Relaxed structures from a DFT study of Zr(NMe2)4 adsorbed on TiN(111), with a full layer of O in the places of the next N

They can include metastable forms and reference structures, such as a clean host or a free molecule. Learned potentials proposed many of the starting structures, and made any amorphous part.

A slab (C8H24N61O38Ti76Zr), relaxed in vdW-DF2 with the first 76 atoms held:
208
Lattice="13.3432 0 0 -6.6716 11.5556 0 0 0 33.8184" pbc="T T F"
O 1.756 0.203 5.124
O 7.023 0.811 5.124
O 12.289 1.419 5.124
O 4.214 2.027 5.124
O 9.48 2.636 5.124
O 1.405 3.243 5.124
O 6.671 3.852 5.124
O -1.405 4.46 5.124
O 3.862 5.069 5.124
O 9.13 5.676 5.124
O 1.054 6.285 5.124
O 6.321 6.893 5.124
O -1.756 7.5 5.124
O 3.511 8.109 5.124
O -4.564 8.717 5.124
O 0.702 9.326 5.124
O 5.97 9.933 5.124
O -2.107 10.542 5.124
O 3.16 11.15 5.124
Ti 3.511 0.406 6.098
Ti 8.778 1.014 6.098
Ti 0.702 1.622 6.098
Ti 5.97 2.23 6.098
Ti 11.236 2.838 6.098
Ti 3.16 3.446 6.098
Ti 8.427 4.055 6.098
Ti 0.351 4.663 6.098
Ti 5.618 5.271 6.098
Ti -2.457 5.879 6.098
Ti 2.809 6.487 6.098
Ti 8.076 7.096 6.098
Ti 0 7.703 6.098
Ti 5.267 8.312 6.098
Ti -2.809 8.92 6.098
Ti 2.458 9.529 6.098
Ti -5.618 10.136 6.098
Ti -0.352 10.745 6.098
Ti 4.916 11.353 6.098
N 0 0 7.348
N 5.268 0.609 7.348
N 10.534 1.216 7.348
N 2.458 1.824 7.348
N 7.725 2.433 7.348
N -0.352 3.041 7.348
N 4.916 3.649 7.348
N 10.183 4.257 7.348
N 2.107 4.866 7.348
N 7.373 5.473 7.348
N -0.702 6.082 7.348
N 4.564 6.69 7.348
N -3.511 7.299 7.348
N 1.756 7.906 7.348
N 7.023 8.515 7.348
N -1.054 9.123 7.348
N 4.214 9.73 7.348
N -3.862 10.339 7.348
N 1.405 10.947 7.348
Ti 1.756 0.203 8.597
Ti 7.023 0.811 8.597
Ti 12.289 1.419 8.597
Ti 4.214 2.027 8.597
Ti 9.48 2.636 8.597
Ti 1.405 3.243 8.597
Ti 6.671 3.852 8.597
Ti -1.405 4.46 8.597
Ti 3.862 5.069 8.597
Ti 9.13 5.676 8.597
Ti 1.054 6.285 8.597
Ti 6.321 6.893 8.597
Ti -1.756 7.5 8.597
Ti 3.511 8.109 8.597
Ti -4.564 8.717 8.597
Ti 0.702 9.326 8.597
Ti 5.97 9.933 8.597
Ti -2.107 10.542 8.597
Ti 3.16 11.15 8.597
N 3.511 0.41 9.848
N 0.701 1.618 9.846
N 5.982 2.215 9.842
N 11.241 2.836 9.849
N 0.364 4.683 9.835
N 5.609 5.278 9.85
N -2.477 5.871 9.842
N 2.811 6.488 9.848
N 8.085 7.083 9.835
N 0.013 7.705 9.849
N -5.628 10.137 9.85
N -0.365 10.739 9.837
N 4.921 11.365 9.837
N 8.784 1.008 9.852
N 3.152 3.446 9.85
N 8.419 4.056 9.85
N 5.26 8.312 9.854
N -2.806 8.923 9.853
N 2.467 9.524 9.851
Ti 4.931 3.617 11.023
Ti 13.297 0.002 11.149
Ti 5.269 0.593 11.092
Ti 2.443 1.823 11.107
Ti 7.742 2.425 11.1
Ti -0.315 3.093 11.055
Ti 10.173 4.227 11.089
Ti 7.345 5.478 11.091
Ti -0.745 6.086 11.057
Ti -3.52 7.305 11.09
Ti 7.026 8.47 11.059
Ti -1.035 9.103 11.093
Ti 4.254 9.816 11.134
Ti -3.888 10.348 11.07
Ti 1.378 10.909 11.053
Ti 10.561 1.182 11.15
Ti 2.126 4.922 11.162
Ti 4.508 6.704 11.157
Ti 1.817 7.886 11.154
N 7.027 0.791 12.347
N 12.324 1.491 12.301
N 4.224 2.025 12.348
N 1.401 3.251 12.336
N 6.665 3.834 12.347
N -1.408 4.472 12.341
N 3.898 5.018 12.309
N 0.995 6.278 12.313
N 6.328 6.901 12.344
N 3.541 8.165 12.316
N -4.575 8.709 12.345
N 0.707 9.335 12.346
N 5.984 9.898 12.322
N 3.127 11.135 12.324
N 1.767 0.203 12.352
N 9.477 2.643 12.354
N 9.12 5.667 12.351
N -1.761 7.491 12.353
N -2.117 10.533 12.352
Ti 8.794 0.981 13.52
Ti 11.275 2.811 13.533
Ti 3.167 3.464 13.541
Ti 5.581 5.252 13.522
Ti 0.03 7.662 13.53
Ti 5.279 8.301 13.485
Ti 2.455 9.533 13.487
Ti -5.648 10.122 13.516
Ti 0.669 1.644 13.556
Ti 0.357 4.65 13.58
Ti -2.774 8.939 13.634
Ti 3.457 0.405 13.708
Ti 5.95 2.272 13.679
Ti 8.464 4.041 13.695
Ti -2.408 5.883 13.673
Ti 8.057 7.1 13.706
Ti -0.305 10.746 13.685
O 5.266 0.603 14.562
O 2.464 1.812 14.556
O 7.714 2.438 14.561
O -0.356 3.037 14.566
O 4.914 3.649 14.586
O 10.179 4.271 14.569
O 7.387 5.474 14.562
O -0.696 6.082 14.588
O -3.524 7.298 14.567
O 7.02 8.507 14.576
O -1.049 9.137 14.563
O -3.859 10.336 14.568
O 1.411 10.941 14.585
O 0.004 0.006 14.7
O 10.537 1.233 14.693
O 2.086 4.808 14.73
O 4.611 6.7 14.696
O 1.743 7.943 14.709
O 4.145 9.573 15.036
Ti 2.813 6.476 15.064
Ti 4.921 11.376 15.181
H 1.039 9.826 16.595
H 6.949 8.452 16.762
N 2.961 6.714 17.093
Zr 3.905 8.98 17.147
H 4.857 5.722 17.208
H 0.892 7.253 17.242
N 4.89 11.361 17.192
H 9.64 0.748 17.312
H 3.462 4.637 17.359
H 6.958 10.846 17.369
H 1.222 5.543 17.56
C 3.855 5.626 17.623
H 11.006 1.816 17.674
C 1.596 6.562 17.703
C 1.034 10.018 17.666
C 10.615 0.8 17.795
H -0.091 0.959 17.812
H 7.118 7.054 17.826
C 6.852 8.119 17.795
H 0.816 11.084 17.813
C 6.224 11.48 17.86
H 0.216 9.438 18.114
N 5.476 8.322 18.298
N 2.328 9.649 18.283
H 7.577 8.668 18.41
H 3.91 5.686 18.715
H 1.638 6.767 18.78
H 10.491 0.599 18.865
H 6.146 11.183 18.913
C 5.353 7.882 19.699
C 2.296 9.848 19.741
H 5.755 6.868 19.821
H 4.311 7.865 20.023
H 1.972 10.869 19.981
H 1.59 9.156 20.221
H 3.281 9.702 20.185
H 5.913 8.547 20.372

A slab (C8H24N61O38Ti76Zr), relaxed in rev-vdW-DF2 with the first 76 atoms held:
208
Lattice="13.0385 0 0 -6.5193 11.2917 0 0 0 33.0462" pbc="T T F"
O 1.715 0.198 5.007
O 6.863 0.792 5.007
O 12.009 1.387 5.007
O 4.118 1.981 5.007
O 9.264 2.576 5.007
O 1.373 3.169 5.007
O 6.519 3.764 5.007
O -1.373 4.358 5.007
O 3.774 4.953 5.007
O 8.921 5.547 5.007
O 1.029 6.142 5.007
O 6.177 6.735 5.007
O -1.715 7.329 5.007
O 3.431 7.924 5.007
O -4.46 8.518 5.007
O 0.686 9.113 5.007
O 5.833 9.707 5.007
O -2.059 10.301 5.007
O 3.088 10.895 5.007
Ti 3.431 0.397 5.958
Ti 8.578 0.99 5.958
Ti 0.686 1.585 5.958
Ti 5.833 2.179 5.958
Ti 10.979 2.773 5.958
Ti 3.088 3.368 5.958
Ti 8.234 3.962 5.958
Ti 0.344 4.556 5.958
Ti 5.49 5.15 5.958
Ti -2.401 5.745 5.958
Ti 2.745 6.339 5.958
Ti 7.892 6.934 5.958
Ti 0 7.527 5.958
Ti 5.147 8.122 5.958
Ti -2.745 8.716 5.958
Ti 2.401 9.311 5.958
Ti -5.49 9.905 5.958
Ti -0.344 10.5 5.958
Ti 4.804 11.094 5.958
N 0 0 7.18
N 5.147 0.595 7.18
N 10.293 1.189 7.18
N 2.401 1.782 7.18
N 7.549 2.377 7.18
N -0.344 2.971 7.18
N 4.804 3.566 7.18
N 9.951 4.16 7.18
N 2.059 4.755 7.18
N 7.205 5.348 7.18
N -0.686 5.943 7.18
N 4.46 6.537 7.18
N -3.431 7.132 7.18
N 1.715 7.726 7.18
N 6.863 8.321 7.18
N -1.029 8.915 7.18
N 4.118 9.508 7.18
N -3.774 10.103 7.18
N 1.373 10.697 7.18
Ti 1.715 0.198 8.401
Ti 6.863 0.792 8.401
Ti 12.009 1.387 8.401
Ti 4.118 1.981 8.401
Ti 9.264 2.576 8.401
Ti 1.373 3.169 8.401
Ti 6.519 3.764 8.401
Ti -1.373 4.358 8.401
Ti 3.774 4.953 8.401
Ti 8.921 5.547 8.401
Ti 1.029 6.142 8.401
Ti 6.177 6.735 8.401
Ti -1.715 7.329 8.401
Ti 3.431 7.924 8.401
Ti -4.46 8.518 8.401
Ti 0.686 9.113 8.401
Ti 5.833 9.707 8.401
Ti -2.059 10.301 8.401
Ti 3.088 10.895 8.401
N 3.427 0.399 9.624
N 8.586 0.988 9.626
N 0.681 1.574 9.625
N 5.84 2.177 9.625
N 10.981 2.76 9.619
N 3.088 3.363 9.625
N 8.236 3.958 9.62
N 0.352 4.571 9.606
N 5.491 5.154 9.627
N -2.406 5.738 9.617
N 2.748 6.341 9.618
N 7.903 6.921 9.611
N 0.006 7.531 9.62
N 5.142 8.129 9.627
N -2.751 8.722 9.624
N 2.409 9.313 9.626
N -5.5 9.91 9.628
N -0.362 10.494 9.614
N 4.804 11.095 9.623
Ti 5.137 0.592 10.831
Ti 7.56 2.374 10.849
Ti -0.324 3.005 10.79
Ti 4.806 3.56 10.81
Ti 9.961 4.13 10.828
Ti 2.061 4.763 10.835
Ti 7.219 5.338 10.84
Ti -0.692 5.949 10.813
Ti 4.46 6.548 10.842
Ti -3.422 7.126 10.835
Ti 1.728 7.735 10.848
Ti 6.886 8.284 10.797
Ti -1.034 8.903 10.839
Ti -3.799 10.11 10.834
Ti 1.333 10.694 10.797
Ti 12.999 0 10.896
Ti 10.318 1.158 10.893
Ti 2.379 1.776 10.855
Ti 4.132 9.547 10.88
N 12.036 1.429 12.039
N -1.368 4.354 12.036
N 5.866 9.665 12.029
N 3.034 10.887 12.03
N 1.713 0.204 12.084
N 6.861 0.782 12.074
N 4.121 1.981 12.076
N 9.262 2.577 12.07
N 1.376 3.161 12.059
N 6.524 3.76 12.081
N 3.777 4.953 12.075
N 8.915 5.537 12.068
N 1.037 6.152 12.066
N 6.189 6.739 12.072
N -1.711 7.337 12.067
N 3.432 7.918 12.074
N -4.468 8.515 12.072
N 0.679 9.12 12.075
N -2.069 10.304 12.077
Ti 8.619 0.959 13.248
Ti 10.993 2.728 13.215
Ti 0.361 4.54 13.219
Ti -2.418 5.765 13.232
Ti 5.148 8.176 13.246
Ti 2.438 9.345 13.248
Ti 0.635 1.587 13.265
Ti 5.859 2.184 13.336
Ti 3.092 3.368 13.313
Ti 8.286 3.947 13.339
Ti 5.503 5.149 13.311
Ti -0.001 7.506 13.3
Ti -2.746 8.728 13.321
Ti -5.54 9.925 13.255
Ti -0.3 10.494 13.345
Ti 3.404 0.395 13.361
Ti 2.762 6.364 13.38
Ti 7.866 6.967 13.356
O 4.465 6.529 14.249
O 1.709 7.713 14.249
O 5.144 0.591 14.251
O 2.406 1.794 14.25
O 7.553 2.376 14.252
O -0.392 3.054 14.347
O 4.807 3.562 14.257
O 10.036 4.162 14.294
O 2.055 4.757 14.251
O 7.224 5.348 14.258
O -0.725 5.862 14.322
O -3.432 7.128 14.252
O 6.856 8.329 14.273
O -1.036 8.912 14.254
O 4.108 9.488 14.337
O -3.773 10.1 14.253
O 1.383 10.695 14.276
O 0.035 0.004 14.414
O 10.261 1.23 14.405
Ti 4.799 11.113 14.988
H 1.28 2.677 16.223
Zr -1.2 4.449 16.194
H 9.326 2.955 16.444
H -1.189 7.42 16.355
H 0.554 7.768 16.474
H 8.115 4.259 16.561
N 4.64 10.804 16.826
H 9.194 0.285 16.88
H 0.674 1.156 16.919
H 6.497 9.803 16.918
C 9.008 3.821 17.048
C -0.292 7.252 16.97
C 0.772 2.245 17.096
N 10.081 4.793 17.193
N -0.022 5.837 17.158
N -0.518 2.875 17.336
C 5.57 9.915 17.502
C 3.346 10.94 17.476
H 2.04 6.092 17.565
H 8.82 6.441 17.62
H 5.124 8.911 17.636
H 2.864 9.951 17.597
H -0.459 7.752 17.945
H 1.444 2.371 17.968
H 8.692 3.437 18.04
C 1.131 5.641 18.013
C -3.356 5.893 18.049
H 1.325 4.576 18.178
H -2.532 6.602 18.189
H 9.971 0.107 18.476
H 5.841 10.309 18.499
C -1.056 2.465 18.622
H 11.914 1.363 18.692
H 10.985 2.892 18.786
H 9.372 5.526 19.048
H 0.982 6.124 19.001
H -0.399 2.799 19.452

A slab (C8H24N61O38Ti76Zr), relaxed in vdW-DF2 with the first 76 atoms held:
208
Lattice="13.3432 0 0 -6.6716 11.5556 0 0 0 33.8184" pbc="T T F"
O 1.756 0.203 5.124
O 7.023 0.811 5.124
O 12.289 1.419 5.124
O 4.214 2.027 5.124
O 9.48 2.636 5.124
O 1.405 3.243 5.124
O 6.671 3.852 5.124
O -1.405 4.46 5.124
O 3.862 5.069 5.124
O 9.13 5.676 5.124
O 1.054 6.285 5.124
O 6.321 6.893 5.124
O -1.756 7.5 5.124
O 3.511 8.109 5.124
O -4.564 8.717 5.124
O 0.702 9.326 5.124
O 5.97 9.933 5.124
O -2.107 10.542 5.124
O 3.16 11.15 5.124
Ti 3.511 0.406 6.098
Ti 8.778 1.014 6.098
Ti 0.702 1.622 6.098
Ti 5.97 2.23 6.098
Ti 11.236 2.838 6.098
Ti 3.16 3.446 6.098
Ti 8.427 4.055 6.098
Ti 0.351 4.663 6.098
Ti 5.618 5.271 6.098
Ti -2.457 5.879 6.098
Ti 2.809 6.487 6.098
Ti 8.076 7.096 6.098
Ti 0 7.703 6.098
Ti 5.267 8.312 6.098
Ti -2.809 8.92 6.098
Ti 2.458 9.529 6.098
Ti -5.618 10.136 6.098
Ti -0.352 10.745 6.098
Ti 4.916 11.353 6.098
N 0 0 7.348
N 5.268 0.609 7.348
N 10.534 1.216 7.348
N 2.458 1.824 7.348
N 7.725 2.433 7.348
N -0.352 3.041 7.348
N 4.916 3.649 7.348
N 10.183 4.257 7.348
N 2.107 4.866 7.348
N 7.373 5.473 7.348
N -0.702 6.082 7.348
N 4.564 6.69 7.348
N -3.511 7.299 7.348
N 1.756 7.906 7.348
N 7.023 8.515 7.348
N -1.054 9.123 7.348
N 4.214 9.73 7.348
N -3.862 10.339 7.348
N 1.405 10.947 7.348
Ti 1.756 0.203 8.597
Ti 7.023 0.811 8.597
Ti 12.289 1.419 8.597
Ti 4.214 2.027 8.597
Ti 9.48 2.636 8.597
Ti 1.405 3.243 8.597
Ti 6.671 3.852 8.597
Ti -1.405 4.46 8.597
Ti 3.862 5.069 8.597
Ti 9.13 5.676 8.597
Ti 1.054 6.285 8.597
Ti 6.321 6.893 8.597
Ti -1.756 7.5 8.597
Ti 3.511 8.109 8.597
Ti -4.564 8.717 8.597
Ti 0.702 9.326 8.597
Ti 5.97 9.933 8.597
Ti -2.107 10.542 8.597
Ti 3.16 11.15 8.597
N 0.698 1.609 9.849
N 11.237 2.823 9.843
N 3.157 3.441 9.847
N 8.432 4.051 9.846
N 0.36 4.681 9.832
N -2.465 5.869 9.842
N 2.815 6.492 9.84
N 8.091 7.082 9.837
N 0.008 7.709 9.848
N -0.373 10.737 9.839
N 4.917 11.356 9.846
N 3.504 0.409 9.851
N 8.785 1.011 9.854
N 5.976 2.222 9.85
N 5.619 5.277 9.853
N 5.263 8.319 9.853
N -2.818 8.927 9.852
N 2.464 9.53 9.852
N -5.63 10.14 9.853
Ti -0.328 3.08 11.03
Ti 4.919 3.639 11.039
Ti 1.352 10.944 11.048
Ti 5.249 0.596 11.088
Ti 2.424 1.818 11.119
Ti 7.732 2.432 11.1
Ti 10.205 4.212 11.088
Ti 2.121 4.886 11.084
Ti 7.389 5.46 11.088
Ti -0.721 6.096 11.064
Ti 4.562 6.711 11.101
Ti -3.493 7.292 11.094
Ti 1.779 7.914 11.106
Ti 7.052 8.467 11.055
Ti -1.063 9.104 11.101
Ti 4.234 9.79 11.143
Ti -3.9 10.348 11.081
Ti 13.287 0 11.171
Ti 10.568 1.173 11.163
N 12.323 1.486 12.317
N 4.217 2.032 12.346
N 1.408 3.236 12.33
N 6.669 3.845 12.348
N -1.403 4.46 12.316
N 3.865 5.069 12.347
N 9.13 5.661 12.344
N 1.064 6.297 12.339
N 6.01 9.88 12.3
N 3.092 11.142 12.3
N 1.754 0.208 12.368
N 7.021 0.793 12.355
N 9.48 2.638 12.353
N 6.341 6.901 12.354
N -1.752 7.496 12.357
N 3.512 8.103 12.359
N -4.578 8.71 12.354
N 0.692 9.342 12.358
N -2.127 10.544 12.353
Ti 8.837 0.985 13.548
Ti 11.261 2.788 13.541
Ti 0.361 4.637 13.48
Ti 2.513 9.57 13.548
Ti 0.639 1.615 13.582
Ti 5.994 2.241 13.641
Ti 3.176 3.445 13.623
Ti 5.628 5.266 13.587
Ti -2.471 5.911 13.587
Ti -0.014 7.684 13.598
Ti 5.255 8.39 13.55
Ti -2.808 8.933 13.613
Ti -5.681 10.179 13.566
Ti 3.477 0.391 13.709
Ti 8.484 4.042 13.694
Ti 8.027 7.151 13.714
Ti -0.284 10.739 13.709
Ti 2.824 6.515 13.771
O 5.261 0.601 14.557
O 2.475 1.837 14.553
O 7.722 2.445 14.556
O 4.916 3.641 14.559
O 10.208 4.255 14.551
O 2.109 4.87 14.561
O 7.397 5.471 14.562
O 4.559 6.678 14.56
O -3.529 7.291 14.565
O 1.759 7.886 14.559
O 7.015 8.523 14.596
O -1.056 9.129 14.569
O -3.863 10.343 14.567
O 1.411 10.947 14.597
O 0.013 0.005 14.742
O 10.518 1.238 14.733
O -0.373 3.152 14.689
O -0.713 5.996 14.651
O 4.213 9.732 14.668
Ti 4.907 11.378 15.355
H 1.727 2.706 16.651
Zr -0.656 4.652 16.666
H -0.6 7.731 16.809
H 8.933 4.24 16.975
H 1.117 8.108 16.955
H 10.239 3.05 17.052
N 4.774 11.16 17.237
H 1.036 1.239 17.348
H 6.584 10.06 17.312
H 9.54 0.513 17.387
C 0.293 7.542 17.408
C 1.232 2.306 17.536
C 9.842 3.955 17.52
N -2.503 5.042 17.508
N 0.606 6.102 17.471
H 9.435 6.637 17.489
H 2.703 6.391 17.666
N -0.006 3.043 17.833
C 5.717 10.275 17.942
C 3.54 11.451 17.986
C -3.055 6.278 18.083
H -2.303 7.065 18.106
H 2.111 4.82 18.237
C 1.874 5.882 18.182
H 5.234 9.323 18.201
H 3.017 10.52 18.244
H 1.941 2.37 18.375
H 0.116 7.945 18.416
H 9.555 3.705 18.552
H 10.439 0.432 18.915
H 6.076 10.745 18.866
H -0.792 1.531 19.114
C -0.579 2.609 19.116
H -3.406 6.109 19.111
H 1.828 6.278 19.207
H -1.504 3.145 19.329
H 0.123 2.802 19.941

A slab (N57O38Ti76), relaxed in vdW-DF2 with the first 76 atoms held:
171
Lattice="13.3432 0 0 -6.6716 11.5556 0 0 0 33.8184" pbc="T T F"
O 1.756 0.203 5.124
O 7.023 0.811 5.124
O 12.289 1.419 5.124
O 4.214 2.027 5.124
O 9.48 2.636 5.124
O 1.405 3.243 5.124
O 6.671 3.852 5.124
O -1.405 4.46 5.124
O 3.862 5.069 5.124
O 9.13 5.676 5.124
O 1.054 6.285 5.124
O 6.321 6.893 5.124
O -1.756 7.5 5.124
O 3.511 8.109 5.124
O -4.564 8.717 5.124
O 0.702 9.326 5.124
O 5.97 9.933 5.124
O -2.107 10.542 5.124
O 3.16 11.15 5.124
Ti 3.511 0.406 6.098
Ti 8.778 1.014 6.098
Ti 0.702 1.622 6.098
Ti 5.97 2.23 6.098
Ti 11.236 2.838 6.098
Ti 3.16 3.446 6.098
Ti 8.427 4.055 6.098
Ti 0.351 4.663 6.098
Ti 5.618 5.271 6.098
Ti -2.457 5.879 6.098
Ti 2.809 6.487 6.098
Ti 8.076 7.096 6.098
Ti 0 7.703 6.098
Ti 5.267 8.312 6.098
Ti -2.809 8.92 6.098
Ti 2.458 9.529 6.098
Ti -5.618 10.136 6.098
Ti -0.352 10.745 6.098
Ti 4.916 11.353 6.098
N 0 0 7.348
N 5.268 0.609 7.348
N 10.534 1.216 7.348
N 2.458 1.824 7.348
N 7.725 2.433 7.348
N -0.352 3.041 7.348
N 4.916 3.649 7.348
N 10.183 4.257 7.348
N 2.107 4.866 7.348
N 7.373 5.473 7.348
N -0.702 6.082 7.348
N 4.564 6.69 7.348
N -3.511 7.299 7.348
N 1.756 7.906 7.348
N 7.023 8.515 7.348
N -1.054 9.123 7.348
N 4.214 9.73 7.348
N -3.862 10.339 7.348
N 1.405 10.947 7.348
Ti 1.756 0.203 8.597
Ti 7.023 0.811 8.597
Ti 12.289 1.419 8.597
Ti 4.214 2.027 8.597
Ti 9.48 2.636 8.597
Ti 1.405 3.243 8.597
Ti 6.671 3.852 8.597
Ti -1.405 4.46 8.597
Ti 3.862 5.069 8.597
Ti 9.13 5.676 8.597
Ti 1.054 6.285 8.597
Ti 6.321 6.893 8.597
Ti -1.756 7.5 8.597
Ti 3.511 8.109 8.597
Ti -4.564 8.717 8.597
Ti 0.702 9.326 8.597
Ti 5.97 9.933 8.597
Ti -2.107 10.542 8.597
Ti 3.16 11.15 8.597
N 3.509 0.412 9.848
N 0.701 1.618 9.846
N 5.982 2.215 9.843
N 11.244 2.835 9.849
N 8.423 4.054 9.849
N 0.365 4.682 9.836
N -2.475 5.868 9.842
N 2.812 6.49 9.848
N 8.083 7.083 9.835
N 0.013 7.707 9.849
N 2.466 9.524 9.849
N -5.629 10.136 9.85
N -0.365 10.739 9.837
N 4.922 11.366 9.834
N 8.784 1.008 9.851
N 3.152 3.448 9.851
N 5.61 5.279 9.851
N 5.26 8.311 9.852
N -2.811 8.922 9.852
Ti 4.933 3.617 11.023
Ti 5.266 0.589 11.086
Ti 2.441 1.827 11.108
Ti 7.745 2.424 11.093
Ti -0.311 3.096 11.059
Ti 10.177 4.218 11.087
Ti 7.352 5.472 11.085
Ti -0.743 6.09 11.053
Ti -3.521 7.295 11.083
Ti 7.028 8.463 11.063
Ti -1.045 9.104 11.084
Ti 4.255 9.818 11.124
Ti -3.893 10.35 11.061
Ti 1.37 10.905 11.056
Ti 13.297 0.006 11.15
Ti 10.564 1.184 11.151
Ti 2.129 4.929 11.161
Ti 4.511 6.708 11.159
Ti 1.818 7.89 11.154
N 7.026 0.788 12.345
N 12.323 1.486 12.309
N 4.224 2.029 12.345
N 1.402 3.254 12.339
N 6.662 3.837 12.345
N -1.406 4.472 12.343
N 3.9 5.02 12.303
N 9.123 5.663 12.338
N 0.993 6.281 12.304
N -1.758 7.49 12.348
N 3.541 8.166 12.313
N -4.576 8.707 12.343
N 5.999 9.893 12.303
N -2.121 10.533 12.339
N 3.113 11.142 12.304
N 1.765 0.204 12.352
N 9.48 2.64 12.354
N 6.333 6.901 12.352
N 0.703 9.339 12.353
Ti 8.817 0.99 13.533
Ti 3.161 3.485 13.549
Ti 5.568 5.278 13.532
Ti 0.059 7.67 13.537
Ti 5.242 8.339 13.513
Ti 2.507 9.534 13.514
Ti -5.658 10.145 13.534
Ti 0.664 1.635 13.575
Ti 11.272 2.798 13.552
Ti 0.371 4.654 13.591
Ti -2.778 8.942 13.626
Ti 3.461 0.415 13.706
Ti 5.952 2.279 13.689
Ti 8.462 4.049 13.686
Ti -2.402 5.885 13.681
Ti 8.033 7.121 13.742
Ti -0.278 10.739 13.724
O 5.269 0.603 14.547
O 2.47 1.819 14.544
O 7.71 2.443 14.542
O 7.394 5.475 14.547
O -3.523 7.294 14.547
O -1.059 9.14 14.542
O -3.848 10.338 14.546
O -0.35 3.047 14.559
O 4.917 3.648 14.571
O 10.18 4.279 14.553
O -0.698 6.086 14.572
O 7.031 8.514 14.571
O 1.409 10.95 14.577
O 0.036 0.004 14.727
O 10.515 1.248 14.73
O 2.097 4.835 14.741
O 4.609 6.691 14.716
O 1.736 7.936 14.716
O 4.197 9.682 14.744
Ti 2.82 6.499 15.118
Ti 4.913 11.345 15.122
